Relaxed crystal structures

Ca4Ta6O19 (I23), relaxed in r2SCAN+rVV10:
{"group": "I23", "cell": {"a": 9.222}, "sites": [["Ca", "8c", 0.1406, 0.1406, 0.1406], ["Ta", "12e", 0.1677, 0.5, 0], ["O", "2a", 0, 0, 0], ["O", "12d", 0.3619, 0, 0], ["O", "24f", 0.0237, 0.2862, 0.3258]]}

Mg4Nb6O19 (I23), relaxed in r2SCAN+rVV10:
{"group": "I23", "cell": {"a": 8.791}, "sites": [["Mg", "8c", 0.1347, 0.1347, 0.1347], ["Nb", "12e", 0.183, 0.5, 0], ["O", "2a", 0, 0, 0], ["O", "12d", 0.3657, 0, 0], ["O", "24f", 0.0396, 0.2777, 0.2998]]}

Mg4Ta6O19 (I23), relaxed in r2SCAN+rVV10:
{"group": "I23", "cell": {"a": 8.81}, "sites": [["Mg", "8c", 0.1351, 0.1351, 0.1351], ["Ta", "12e", 0.1818, 0.5, 0], ["O", "2a", 0, 0, 0], ["O", "12d", 0.3655, 0, 0], ["O", "24f", 0.0396, 0.2787, 0.3011]]}

Sr4Ta6O19 (I23), relaxed in r2SCAN+rVV10:
{"group": "I23", "cell": {"a": 9.397}, "sites": [["Sr", "8c", 0.1472, 0.1472, 0.1472], ["Ta", "12e", 0.163, 0.5, 0], ["O", "2a", 0, 0, 0], ["O", "12d", 0.3621, 0, 0], ["O", "24f", -0.0083, 0.2894, 0.3351]]}

Ca4Nb6O19 (I23), relaxed in r2SCAN+rVV10:
{"group": "I23", "cell": {"a": 9.205}, "sites": [["Ca", "8c", 0.1406, 0.1406, 0.1406], ["Nb", "12e", 0.1687, 0.5, 0], ["O", "2a", 0, 0, 0], ["O", "12d", 0.3622, 0, 0], ["O", "24f", 0.0245, 0.2852, 0.3246]]}

Ba4Ta6O19 (I23), relaxed in r2SCAN+rVV10:
{"group": "I23", "cell": {"a": 9.576}, "sites": [["Ba", "8c", 0.1524, 0.1524, 0.1524], ["Ta", "12e", 0.1596, 0.5, 0], ["O", "2a", 0, 0, 0], ["O", "12d", 0.3642, 0, 0], ["O", "24f", -0.0183, 0.2926, 0.3464]]}
